Relaxed point defects in CdZn4S5 (I-4)

Each is one defect in a periodic cell, named by the atoms that it adds and removes. Nearby atoms may have rearranged, and its site needn't be the most stable one. Unless it was free, the lattice is the bulk crystal's, which may come from another functional.

Zn in place of one S atom (Cd5S24Zn21, charge -1, atomic moments summing to 0.6 μB), relaxed in r2SCAN+rVV10:
50
Lattice="0 8.6258 -5.4704 8.6258 0 -5.4704 -4.3129 -4.3129 -8.2057" pbc="T T T"
Zn 1.695 3.444 -16.359
S 3.411 2.459 -15.146
S -0.008 4.325 -15.015
S 5.207 5.914 -14.917
Zn 2.634 0.782 -13.728
Zn -0.839 2.62 -13.656
Cd 4.349 3.813 -13.176
S 0.966 1.81 -12.426
S 4.22 -0.224 -12.306
S 2.511 -3.439 -12.176
S -2.464 3.395 -12.179
S 2.484 5.261 -12.185
Zn 6.526 3.257 -11.905
Zn 4.675 1.811 -11.33
Zn 7.079 5.326 -10.985
Cd 0.054 -0.002 -10.927
Zn -3.36 1.697 -10.854
Zn 1.655 3.495 -10.935
Zn -1.74 5.176 -10.857
Zn 3.492 6.939 -10.938
Zn 3.51 -1.871 -10.784
S -3.378 -2.446 -9.737
S 6.654 1.089 -9.69
S 5.28 6.174 -9.67
S 3.263 2.45 -9.619
S 0.021 4.352 -9.565
S 1.834 -0.976 -9.43
S -1.712 0.938 -9.409
Zn 6.029 -0.812 -8.358
Zn 7.768 2.636 -8.314
Cd 4.34 4.295 -8.295
Cd -4.239 -4.229 -8.186
Zn -2.62 -0.834 -8.214
Zn 2.708 0.756 -8.157
Zn 0.887 6.036 -8.2
Zn 0.829 -2.628 -8.142
Zn -0.635 2.629 -8.15
S -0.856 6.988 -7.009
S -0.971 -1.826 -6.893
S 1.101 1.758 -6.877
S 4.424 -0.037 -6.84
S 6.128 3.342 -6.795
S 2.544 5.246 -6.756
Cd -0.056 0.043 -5.454
Zn 5.222 1.669 -5.469
Zn 1.748 3.477 -5.456
S 3.463 2.492 -4.202
S 0.122 4.382 -4.057
S 1.829 -0.896 -4.025
Zn 2.641 0.863 -2.749

Zn in place of one S atom (Cd5S24Zn21, charge -3, atomic moments summing to 0.6 μB), loosely relaxed in r2SCAN+rVV10:
50
Lattice="0 8.6258 -5.4704 8.6258 0 -5.4704 -4.3129 -4.3129 -8.2057" pbc="T T T"
Zn 1.646 3.418 -16.369
S 3.38 2.489 -15.169
S -0.021 4.367 -15.004
S 5.204 5.981 -15.006
Zn 2.592 0.832 -13.762
Zn -0.857 2.639 -13.678
Cd 4.501 3.985 -13.272
S 4.156 -0.253 -12.402
S 0.943 1.83 -12.442
S 2.485 5.286 -12.256
S 2.488 -3.457 -12.176
S -2.453 3.432 -12.168
Zn 6.495 3.178 -12.049
Zn 4.809 1.755 -11.414
Cd 0.053 -0.015 -10.973
Zn 1.715 3.517 -11
Zn 6.907 5.164 -10.994
Zn -3.414 1.695 -10.9
Zn -1.695 5.26 -10.877
Zn 3.34 6.949 -10.859
Zn 3.488 -1.834 -10.837
S -3.338 -2.473 -9.715
S 3.316 2.41 -9.733
S 5.192 6.163 -9.657
S 0.091 4.411 -9.636
S 1.833 -0.957 -9.459
S -1.714 0.941 -9.504
S 6.667 0.867 -9.212
Zn -2.618 -0.834 -8.267
Cd 4.325 4.222 -8.334
Cd -4.254 -4.234 -8.185
Zn 2.813 0.751 -8.195
Zn 7.789 2.577 -8.246
Zn -0.567 2.691 -8.219
Zn 0.943 6.1 -8.232
Zn 0.785 -2.542 -8.111
Zn 6.112 -1.018 -8.125
S 1.23 1.773 -6.956
S -0.972 -1.685 -6.861
S 4.404 -0.122 -6.772
S 6.099 3.354 -6.773
S 2.568 5.24 -6.76
S -0.773 6.832 -6.844
Cd -1.05 0.84 -6.068
Zn 5.201 1.639 -5.487
Zn 1.711 3.463 -5.474
S 3.451 2.476 -4.215
S 1.659 -0.816 -4.104
S 0.08 4.327 -4.048
Zn 2.611 0.791 -2.81
